Relaxed structures from a DFT study of Hf on Ru's site at the I1 stacking fault on (0001) in Ru (P63/mmc)

They can include metastable forms and reference structures, such as a clean host or a free molecule. Learned potentials proposed many of the starting structures, and made any amorphous part.

A guest at one site (HfRu131), relaxed in r2SCAN:
132
Lattice="8.1128 -4.6839 0 0 9.3679 0 -1.3521 0.7807 23.4827" pbc="T T T"
Ru 6.768 -3.907 2.102
Ru 2.711 -1.565 2.1
Ru 5.417 -1.566 2.099
Ru 1.359 0.777 2.115
Ru 4.063 0.777 2.1
Ru 6.768 0.776 2.104
Ru 0.007 3.118 2.102
Ru 2.712 3.118 2.099
Ru 5.414 3.119 2.101
Ru 1.358 5.461 2.101
Ru 4.064 5.46 2.104
Ru 0.008 7.802 2.099
Ru 4.063 -2.346 4.236
Ru 6.766 -2.345 4.242
Ru 0.005 -0.004 4.239
Ru 2.712 -0.005 4.236
Ru 5.416 -0.004 4.236
Ru 1.358 2.339 4.239
Ru 4.063 2.339 4.243
Ru 6.765 2.336 4.236
Ru 0.006 4.683 4.235
Ru 2.712 4.683 4.236
Ru 5.412 4.68 4.235
Ru 1.358 7.022 4.243
Ru 6.761 -3.9 6.356
Ru 5.418 -1.567 6.374
Ru 1.359 0.777 6.378
Ru 4.069 0.783 6.357
Ru 6.767 0.777 6.372
Ru -0.003 3.121 6.356
Ru 2.719 3.121 6.356
Ru 5.411 3.117 6.373
Ru 1.358 5.465 6.373
Ru 4.063 5.461 6.372
Ru 0.009 7.794 6.356
Ru 2.709 7.794 6.357
Ru 2.733 -0.017 8.44
Ru 1.356 2.369 8.442
Ru -0.022 9.351 8.442
Ru 6.776 -2.351 8.491
Ru 4.061 -2.342 8.474
Ru 5.411 -0.003 8.474
Ru 4.05 2.334 8.49
Ru 6.765 2.341 8.474
Ru 0.007 4.68 8.473
Ru 2.707 4.68 8.474
Ru 5.415 4.68 8.473
Ru 1.355 7.036 8.49
Ru 5.409 -1.561 10.656
Hf 1.352 0.781 10.656
Ru 4.136 0.782 10.658
Ru 6.759 0.778 10.656
Ru 5.409 3.123 10.656
Ru -0.039 3.193 10.655
Ru 2.746 3.195 10.656
Ru 1.352 5.465 10.656
Ru 4.058 5.467 10.656
Ru 6.681 5.463 10.655
Ru -0.042 7.734 10.656
Ru 2.743 7.737 10.658
Ru 5.406 -3.119 12.839
Ru 4.041 -0.772 12.822
Ru 6.757 -0.78 12.839
Ru 5.402 1.565 12.84
Ru 1.349 3.893 12.823
Ru 4.052 3.904 12.839
Ru 6.768 3.911 12.823
Ru -0.003 6.249 12.839
Ru 2.697 6.249 12.84
Ru -0.029 1.578 12.873
Ru 2.726 1.578 12.871
Ru 1.349 8.56 12.871
Ru 5.399 -1.556 14.939
Ru 1.346 0.784 14.935
Ru 6.754 0.784 14.941
Ru 5.406 3.128 14.939
Ru 1.346 5.464 14.939
Ru 4.05 5.468 14.941
Ru 2.707 -1.56 14.957
Ru 4.056 0.777 14.957
Ru -0.005 3.135 14.956
Ru 2.695 3.135 14.957
Ru 6.748 5.462 14.956
Ru -0.015 7.808 14.957
Ru 5.401 -3.119 17.077
Ru 1.346 -0.778 17.074
Ru 4.052 -0.778 17.071
Ru 6.754 -0.776 17.077
Ru -0.008 1.566 17.077
Ru 2.699 1.565 17.074
Ru 5.405 1.566 17.077
Ru 1.346 3.908 17.07
Ru 4.052 3.909 17.077
Ru 6.754 3.906 17.07
Ru -0.007 6.247 17.077
Ru 2.699 6.246 17.077
Ru 6.754 -3.9 19.213
Ru 2.697 -1.557 19.211
Ru 5.4 -1.557 19.214
Ru 1.346 0.784 19.198
Ru 4.049 0.785 19.211
Ru 6.753 0.785 19.209
Ru -0.006 3.127 19.213
Ru 2.697 3.127 19.214
Ru 5.403 3.126 19.211
Ru 1.346 5.468 19.211
Ru 4.049 5.469 19.209
Ru -0.008 7.811 19.214
Ru 5.407 -3.122 21.335
Ru 1.35 -0.778 21.337
Ru 4.054 -0.779 21.335
Ru 6.759 -0.78 21.335
Ru -0.001 1.562 21.337
Ru 2.701 1.561 21.337
Ru 5.406 1.562 21.338
Ru 1.351 3.904 21.334
Ru 4.054 3.904 21.335
Ru 6.76 3.904 21.334
Ru -0.002 6.247 21.335
Ru 2.702 6.247 21.338
Ru 2.706 -1.562 23.461
Ru 5.411 -1.563 23.461
Ru -1.349 0.78 23.458
Ru 1.353 0.78 23.458
Ru 4.058 0.78 23.461
Ru 0.002 3.12 23.458
Ru 2.705 3.122 23.462
Ru 5.411 3.122 23.46
Ru -1.35 5.463 23.458
Ru 1.354 5.463 23.46
Ru 4.059 5.464 23.458
Ru 0.001 7.806 23.462

A guest at one site (HfRu131), relaxed in r2SCAN:
132
Lattice="8.1128 -4.6839 0 0 9.3679 0 -1.3521 0.7807 23.4827" pbc="T T T"
Ru 6.769 -3.908 2.104
Ru 2.712 -1.567 2.095
Ru 5.414 -1.565 2.095
Ru 1.359 0.775 2.103
Ru 4.062 0.777 2.104
Ru 6.767 0.778 2.095
Ru 0.006 3.119 2.103
Ru 2.713 3.12 2.103
Ru 5.417 3.119 2.095
Ru 1.36 5.459 2.104
Ru 4.064 5.462 2.094
Ru 0.006 7.801 2.094
Ru 6.757 -2.355 4.222
Ru 4.062 -2.346 4.235
Ru 2.723 -0.008 4.223
Ru 5.412 -0.002 4.241
Ru 4.073 2.329 4.223
Ru 6.767 2.339 4.235
Ru 0.009 4.694 4.222
Ru 2.707 4.694 4.222
Ru 5.417 4.682 4.241
Ru 1.358 7.02 4.241
Ru -0.007 9.36 4.222
Ru 1.359 2.338 4.254
Ru 1.357 0.752 6.33
Ru -0.014 3.131 6.327
Ru 2.732 3.133 6.33
Ru 6.777 -3.901 6.377
Ru 5.411 -1.563 6.366
Ru 4.054 0.782 6.376
Ru 6.763 0.78 6.366
Ru 5.418 3.122 6.367
Ru 1.358 5.45 6.377
Ru 4.066 5.464 6.365
Ru 0.006 7.798 6.365
Ru 2.71 7.799 6.367
Ru 6.722 -2.352 8.485
Ru 4.061 -2.344 8.488
Ru 2.736 -0.036 8.486
Ru 5.413 -0.003 8.479
Hf 1.356 2.34 8.541
Ru 4.104 2.332 8.486
Ru 6.765 2.339 8.488
Ru -0.011 4.722 8.485
Ru 2.725 4.724 8.485
Ru 5.412 4.681 8.48
Ru 1.357 7.024 8.48
Ru -0.025 9.33 8.485
Ru 6.779 -3.896 10.65
Ru 1.355 5.445 10.65
Ru 5.421 -1.541 10.667
Ru 1.347 0.702 10.733
Ru 4.042 0.789 10.652
Ru 6.749 0.759 10.667
Ru 5.394 3.14 10.668
Ru -0.063 3.159 10.735
Ru 2.77 3.166 10.733
Ru 4.063 5.445 10.665
Ru 0.021 7.811 10.665
Ru 2.682 7.81 10.668
Ru 5.406 -3.12 12.837
Ru 4.051 -0.776 12.836
Ru 6.748 -0.773 12.843
Ru -0.009 1.559 12.839
Ru 2.704 1.561 12.838
Ru 5.402 1.564 12.836
Ru 1.35 3.912 12.839
Ru 4.061 3.911 12.845
Ru 6.758 3.908 12.837
Ru -0.003 6.246 12.837
Ru 2.699 6.245 12.837
Ru 1.348 8.579 12.845
Ru 6.757 -3.898 14.937
Ru 5.401 -1.559 14.939
Ru 1.347 0.787 14.949
Ru 4.048 0.785 14.937
Ru 6.755 0.786 14.939
Ru -0.006 3.126 14.95
Ru 2.696 3.124 14.949
Ru 5.405 3.126 14.941
Ru 1.346 5.465 14.937
Ru 4.052 5.471 14.94
Ru -0.008 7.807 14.94
Ru 2.7 7.808 14.941
Ru 5.403 -3.12 17.075
Ru 4.051 -0.777 17.073
Ru 6.754 -0.777 17.071
Ru -0.009 1.564 17.073
Ru 2.701 1.563 17.074
Ru 5.403 1.564 17.073
Ru 1.345 3.909 17.073
Ru 4.051 3.908 17.069
Ru 6.754 3.908 17.072
Ru -0.006 6.249 17.075
Ru 2.697 6.249 17.072
Ru 1.346 8.59 17.069
Ru 6.754 -3.9 19.206
Ru 2.697 -1.557 19.207
Ru 5.402 -1.558 19.206
Ru 1.346 0.784 19.206
Ru 4.049 0.785 19.206
Ru 6.754 0.785 19.206
Ru -0.007 3.127 19.21
Ru 2.698 3.126 19.206
Ru 5.401 3.127 19.207
Ru 1.346 5.469 19.206
Ru 4.05 5.469 19.206
Ru -0.007 7.81 19.206
Ru 5.408 -3.121 21.333
Ru 1.35 -0.778 21.33
Ru 4.054 -0.779 21.332
Ru 6.761 -0.781 21.328
Ru -0.002 1.563 21.328
Ru 2.702 1.563 21.332
Ru 5.406 1.562 21.332
Ru 1.349 3.904 21.328
Ru 4.053 3.904 21.33
Ru 6.759 3.905 21.331
Ru -0.002 6.245 21.333
Ru 2.702 6.246 21.331
Ru 2.706 -1.563 23.455
Ru 5.412 -1.563 23.453
Ru -1.35 0.782 23.453
Ru 1.355 0.781 23.455
Ru 4.057 0.78 23.454
Ru 0.002 3.121 23.47
Ru 2.705 3.12 23.455
Ru 5.411 3.122 23.455
Ru -1.349 5.463 23.453
Ru 1.352 5.462 23.453
Ru 4.06 5.464 23.454
Ru 0.002 7.804 23.454

A guest at one site (HfRu131), relaxed in r2SCAN:
132
Lattice="8.1128 -4.6839 0 0 9.3679 0 -1.3521 0.7807 23.4827" pbc="T T T"
Ru 6.757 -3.9 2.086
Ru 5.417 -1.566 2.099
Ru 1.36 0.776 2.116
Ru 4.074 0.785 2.086
Ru 6.769 0.776 2.095
Ru -0.005 3.124 2.086
Ru 2.725 3.124 2.084
Ru 5.414 3.118 2.098
Ru 1.359 5.462 2.098
Ru 4.065 5.46 2.095
Ru 0.009 7.788 2.084
Ru 2.709 7.789 2.086
Ru 4.066 -2.345 4.236
Ru 6.772 -2.349 4.245
Ru 2.739 -0.02 4.186
Ru 5.416 -0.007 4.236
Ru 4.056 2.336 4.245
Ru 6.763 2.339 4.235
Ru 1.36 2.372 4.187
Ru 0.009 4.684 4.236
Ru 2.708 4.684 4.235
Ru 5.413 4.676 4.236
Ru 1.358 7.029 4.245
Ru -0.021 9.346 4.187
Ru 5.414 -1.564 6.379
Hf 1.358 0.777 6.387
Ru 4.106 0.785 6.381
Ru 6.767 0.777 6.383
Ru 5.417 3.12 6.379
Ru -0.021 3.152 6.379
Ru 2.739 3.152 6.379
Ru 1.359 5.459 6.379
Ru 4.063 5.461 6.383
Ru 6.725 5.468 6.379
Ru -0.008 7.762 6.379
Ru 2.725 7.762 6.381
Ru 4.067 -2.344 8.497
Ru 6.771 -2.348 8.488
Ru 2.736 -0.018 8.545
Ru 5.415 -0.008 8.497
Ru 4.054 2.336 8.487
Ru 6.76 2.339 8.498
Ru 1.358 2.374 8.544
Ru 0.007 4.686 8.497
Ru 2.706 4.686 8.498
Ru 5.411 4.676 8.497
Ru 1.356 7.03 8.487
Ru -0.025 9.347 8.544
Ru 1.349 0.782 10.627
Ru 5.409 -1.561 10.663
Ru 4.069 0.784 10.685
Ru 6.76 0.782 10.671
Ru -0.008 3.13 10.684
Ru 2.714 3.135 10.684
Ru 5.408 3.121 10.662
Ru 1.353 5.466 10.662
Ru 4.055 5.465 10.671
Ru 6.75 5.468 10.684
Ru -0.006 7.792 10.684
Ru 2.708 7.794 10.685
Ru 5.404 -3.12 12.836
Ru 1.348 -0.775 12.839
Ru 4.052 -0.778 12.836
Ru 6.757 -0.778 12.836
Ru -0.002 1.562 12.84
Ru 2.697 1.562 12.839
Ru 5.404 1.565 12.837
Ru 1.349 3.905 12.836
Ru 4.053 3.906 12.836
Ru 6.757 3.905 12.836
Ru -0.004 6.247 12.836
Ru 2.699 6.247 12.837
Ru 6.755 -3.898 14.942
Ru 2.697 -1.558 14.942
Ru 5.402 -1.558 14.937
Ru 1.344 0.785 14.937
Ru 4.05 0.785 14.942
Ru 6.754 0.784 14.939
Ru -0.007 3.125 14.942
Ru 2.698 3.126 14.942
Ru 5.403 3.127 14.937
Ru 1.346 5.467 14.937
Ru 4.05 5.469 14.939
Ru -0.006 7.81 14.942
Ru 5.402 -3.119 17.069
Ru 1.345 -0.776 17.069
Ru 4.05 -0.777 17.066
Ru 6.754 -0.777 17.069
Ru -0.005 1.564 17.072
Ru 2.697 1.565 17.069
Ru 5.403 1.564 17.068
Ru 1.346 3.907 17.066
Ru 4.049 3.907 17.068
Ru 6.754 3.907 17.066
Ru -0.007 6.249 17.068
Ru 2.699 6.249 17.068
Ru 6.755 -3.898 19.202
Ru 2.696 -1.557 19.203
Ru 5.401 -1.557 19.202
Ru 1.344 0.785 19.199
Ru 4.049 0.786 19.203
Ru 6.753 0.785 19.202
Ru -0.007 3.125 19.202
Ru 2.697 3.127 19.204
Ru 5.401 3.127 19.2
Ru 1.345 5.469 19.2
Ru 4.049 5.469 19.202
Ru -0.007 7.811 19.204
Ru 5.407 -3.121 21.325
Ru 1.349 -0.779 21.326
Ru 4.055 -0.78 21.326
Ru 6.759 -0.78 21.325
Ru -0.001 1.562 21.338
Ru 2.701 1.564 21.326
Ru 5.407 1.562 21.328
Ru 1.35 3.903 21.325
Ru 4.054 3.905 21.326
Ru 6.76 3.905 21.325
Ru -0.003 6.247 21.326
Ru 2.702 6.247 21.328
Ru 2.708 -1.564 23.45
Ru 4.06 0.779 23.45
Ru 5.41 3.12 23.448
Ru -1.351 5.465 23.449
Ru 1.355 5.465 23.448
Ru 4.057 5.463 23.449
Ru 5.412 -1.563 23.454
Ru -1.35 0.78 23.456
Ru 1.354 0.78 23.455
Ru 0.002 3.122 23.456
Ru 2.706 3.12 23.455
Ru 0.003 7.806 23.455

A guest at one site (HfRu131), relaxed in r2SCAN:
132
Lattice="8.1128 -4.6839 0 0 9.3679 0 -1.3521 0.7807 23.4827" pbc="T T T"
Ru 5.415 -1.565 2.107
Hf 1.359 0.777 2.114
Ru 4.109 0.784 2.108
Ru 6.768 0.776 2.108
Ru 5.418 3.119 2.106
Ru -0.022 3.154 2.107
Ru 2.742 3.154 2.108
Ru 1.359 5.458 2.106
Ru 4.064 5.461 2.108
Ru 6.723 5.468 2.107
Ru -0.009 7.758 2.108
Ru 2.728 7.759 2.108
Ru 6.773 -2.349 4.247
Ru 4.055 2.335 4.247
Ru 1.358 7.03 4.247
Ru 4.066 -2.345 4.261
Ru 2.74 -0.02 4.308
Ru 5.416 -0.007 4.261
Ru 6.764 2.339 4.261
Ru 1.36 2.371 4.306
Ru 0.009 4.683 4.26
Ru 2.708 4.683 4.261
Ru 5.415 4.676 4.26
Ru -0.021 9.346 4.306
Ru 6.758 -3.897 6.402
Ru 5.417 -1.566 6.388
Ru 1.359 0.777 6.378
Ru 4.073 0.787 6.404
Ru 6.768 0.776 6.394
Ru -0.007 3.122 6.402
Ru 2.723 3.121 6.405
Ru 5.413 3.118 6.387
Ru 1.358 5.463 6.387
Ru 4.064 5.46 6.394
Ru 0.011 7.791 6.405
Ru 2.707 7.789 6.404
Ru 4.063 -2.345 8.498
Ru 6.766 -2.345 8.495
Ru 2.709 -0.003 8.495
Ru 5.414 -0.004 8.498
Ru 1.356 2.341 8.495
Ru 4.061 2.34 8.494
Ru 6.764 2.338 8.499
Ru 0.005 4.683 8.499
Ru 2.709 4.683 8.499
Ru 5.412 4.681 8.499
Ru 1.356 7.023 8.494
Ru 0.002 9.365 8.495
Ru 1.356 0.779 10.646
Ru 2.703 -1.559 10.666
Ru 5.409 -1.562 10.667
Ru 4.054 0.781 10.666
Ru 6.762 0.78 10.66
Ru 0.001 3.125 10.667
Ru 2.704 3.122 10.669
Ru 5.409 3.125 10.664
Ru 1.35 5.463 10.664
Ru 4.058 5.463 10.66
Ru 6.759 5.463 10.667
Ru 0 7.807 10.669
Ru 5.405 -3.121 12.829
Ru 1.347 -0.777 12.829
Ru 4.053 -0.778 12.827
Ru 6.757 -0.778 12.829
Ru -0.003 1.563 12.831
Ru 2.699 1.564 12.829
Ru 5.404 1.563 12.829
Ru 1.349 3.906 12.828
Ru 4.051 3.905 12.829
Ru 6.757 3.904 12.828
Ru -0.005 6.249 12.829
Ru 2.7 6.249 12.829
Ru 6.756 -3.898 14.93
Ru 2.697 -1.557 14.931
Ru 5.402 -1.558 14.931
Ru 1.344 0.785 14.928
Ru 4.049 0.785 14.931
Ru 6.754 0.784 14.93
Ru -0.007 3.124 14.93
Ru 2.697 3.125 14.932
Ru 5.402 3.126 14.93
Ru 1.346 5.468 14.93
Ru 4.05 5.469 14.93
Ru -0.006 7.811 14.932
Ru 5.403 -3.118 17.058
Ru 1.344 -0.776 17.057
Ru 4.05 -0.777 17.057
Ru 6.754 -0.778 17.058
Ru -0.005 1.564 17.074
Ru 2.696 1.566 17.057
Ru 5.402 1.564 17.06
Ru 1.346 3.906 17.056
Ru 4.049 3.907 17.057
Ru 6.755 3.908 17.056
Ru -0.007 6.25 17.057
Ru 2.699 6.249 17.06
Ru 6.753 -3.9 19.198
Ru 5.401 -1.557 19.198
Ru 1.346 0.784 19.196
Ru 4.051 0.785 19.192
Ru 6.753 0.787 19.192
Ru -0.007 3.128 19.198
Ru 2.697 3.126 19.199
Ru 5.4 3.125 19.191
Ru 1.346 5.47 19.191
Ru 4.047 5.468 19.192
Ru -0.006 7.811 19.199
Ru 2.698 7.809 19.192
Ru 5.397 -3.113 21.31
Ru 4.055 -0.78 21.326
Ru 6.746 -0.776 21.31
Ru -0.003 1.563 21.336
Ru 2.712 1.573 21.309
Ru 5.406 1.563 21.321
Ru 1.364 3.908 21.309
Ru 4.053 3.904 21.325
Ru 6.762 3.891 21.309
Ru -0.002 6.248 21.325
Ru 2.702 6.247 21.321
Ru 1.346 8.575 21.309
Ru 2.71 -1.562 23.448
Ru 1.38 0.764 23.402
Ru 4.059 0.776 23.448
Ru 5.406 3.122 23.447
Ru 0.003 3.153 23.405
Ru 6.736 5.447 23.405
Ru -1.348 5.467 23.448
Ru 1.351 5.467 23.447
Ru 4.056 5.46 23.448
Ru 5.417 -1.566 23.461
Ru 2.699 3.117 23.461
Ru 0.002 7.814 23.461

A guest at one site (HfRu131), relaxed in r2SCAN:
132
Lattice="8.1128 -4.6839 0 0 9.3679 0 -1.3521 0.7807 23.4827" pbc="T T T"
Ru 2.706 -1.562 2.109
Ru 5.412 -1.567 2.12
Ru 4.065 0.781 2.12
Ru 6.771 0.773 2.121
Ru 0.007 3.112 2.108
Ru 2.716 3.117 2.121
Ru 5.421 3.122 2.108
Ru 1.356 5.457 2.12
Ru 4.063 5.464 2.12
Ru 6.739 -3.891 2.169
Ru 1.388 0.794 2.167
Ru 0.006 7.768 2.167
Ru 0.007 -0.004 4.24
Ru 4.061 -2.344 4.256
Ru 6.77 -2.332 4.271
Ru 2.721 -0.013 4.271
Ru 5.414 -0.003 4.26
Ru 4.065 2.339 4.256
Ru 6.753 2.334 4.271
Ru 1.355 2.352 4.271
Ru 0.007 4.678 4.256
Ru 2.71 4.681 4.26
Ru 5.405 4.671 4.271
Ru 1.372 7.018 4.271
Ru 6.767 -3.907 6.388
Ru 2.711 -1.565 6.388
Ru 5.413 -1.563 6.392
Ru 1.359 0.777 6.386
Ru 4.065 0.777 6.392
Ru 6.766 0.775 6.392
Ru 0.006 3.118 6.387
Ru 2.712 3.121 6.392
Ru 5.416 3.12 6.387
Ru 1.359 5.459 6.392
Ru 4.061 5.461 6.392
Ru 0.007 7.803 6.386
Ru 4.06 -2.344 8.495
Ru 6.766 -2.345 8.495
Ru 0.004 -0.002 8.482
Ru 2.708 -0.002 8.494
Ru 5.413 -0.003 8.493
Ru 1.355 2.34 8.494
Ru 4.062 2.34 8.494
Ru 6.764 2.34 8.494
Ru 0.005 4.68 8.494
Ru 2.709 4.682 8.493
Ru 5.414 4.68 8.495
Ru 1.356 7.024 8.494
Ru 6.762 -3.904 10.665
Ru 2.705 -1.562 10.658
Ru 5.407 -1.562 10.658
Ru 1.352 0.783 10.66
Ru 4.056 0.781 10.659
Ru 6.761 0.783 10.658
Ru 0.002 3.122 10.658
Ru 2.702 3.121 10.658
Ru 5.41 3.121 10.658
Ru 1.352 5.465 10.659
Ru 4.056 5.466 10.658
Ru -0.002 7.805 10.66
Ru 5.407 -3.122 12.823
Ru 1.347 -0.778 12.824
Ru 4.052 -0.778 12.824
Ru 6.757 -0.778 12.825
Ru -0.005 1.563 12.822
Ru 2.699 1.563 12.823
Ru 5.404 1.564 12.824
Ru 1.348 3.906 12.824
Ru 4.052 3.905 12.825
Ru 6.757 3.906 12.822
Ru -0.004 6.249 12.823
Ru 2.7 6.247 12.824
Ru 6.755 -3.9 14.938
Ru 2.697 -1.557 14.925
Ru 5.403 -1.558 14.924
Ru 1.345 0.783 14.926
Ru 4.051 0.784 14.927
Ru 6.755 0.784 14.925
Ru -0.008 3.125 14.925
Ru 2.699 3.126 14.925
Ru 5.402 3.128 14.925
Ru 1.346 5.468 14.927
Ru 4.051 5.468 14.924
Ru -0.006 7.811 14.926
Ru 5.401 -3.118 17.059
Ru 1.346 -0.777 17.058
Ru 4.05 -0.776 17.053
Ru 6.755 -0.779 17.059
Ru -0.004 1.565 17.06
Ru 2.7 1.565 17.053
Ru 5.402 1.563 17.052
Ru 1.347 3.908 17.052
Ru 4.052 3.907 17.059
Ru 6.755 3.905 17.06
Ru -0.006 6.247 17.053
Ru 2.697 6.249 17.053
Ru 6.753 -3.899 19.21
Ru 2.695 -1.556 19.197
Ru 5.404 -1.543 19.181
Ru 1.356 0.775 19.181
Ru 4.049 0.785 19.191
Ru 6.754 0.782 19.197
Ru -0.009 3.141 19.181
Ru 2.699 3.128 19.197
Ru 5.388 3.121 19.181
Ru 1.344 5.469 19.191
Ru 4.038 5.459 19.181
Ru 0.007 7.806 19.181
Ru 5.38 -3.106 21.275
Ru 1.344 -0.776 21.333
Ru 4.05 -0.779 21.321
Ru 6.759 -0.787 21.333
Ru 0.024 1.58 21.275
Ru 2.703 1.566 21.321
Ru 5.408 1.559 21.32
Ru 1.354 3.905 21.32
Ru 4.061 3.908 21.333
Ru 6.757 3.873 21.275
Ru -0.005 6.244 21.321
Ru 2.7 6.25 21.321
Ru 2.708 -1.563 23.461
Ru 5.395 -1.52 23.46
Hf -1.35 0.779 23.469
Ru 1.398 0.772 23.462
Ru 4.058 0.779 23.462
Ru 2.704 3.12 23.461
Ru 5.381 3.087 23.462
Ru 0.017 3.164 23.462
Ru -1.35 5.466 23.461
Ru 1.354 5.464 23.462
Ru 4.014 5.456 23.46
Ru 0.03 7.771 23.462
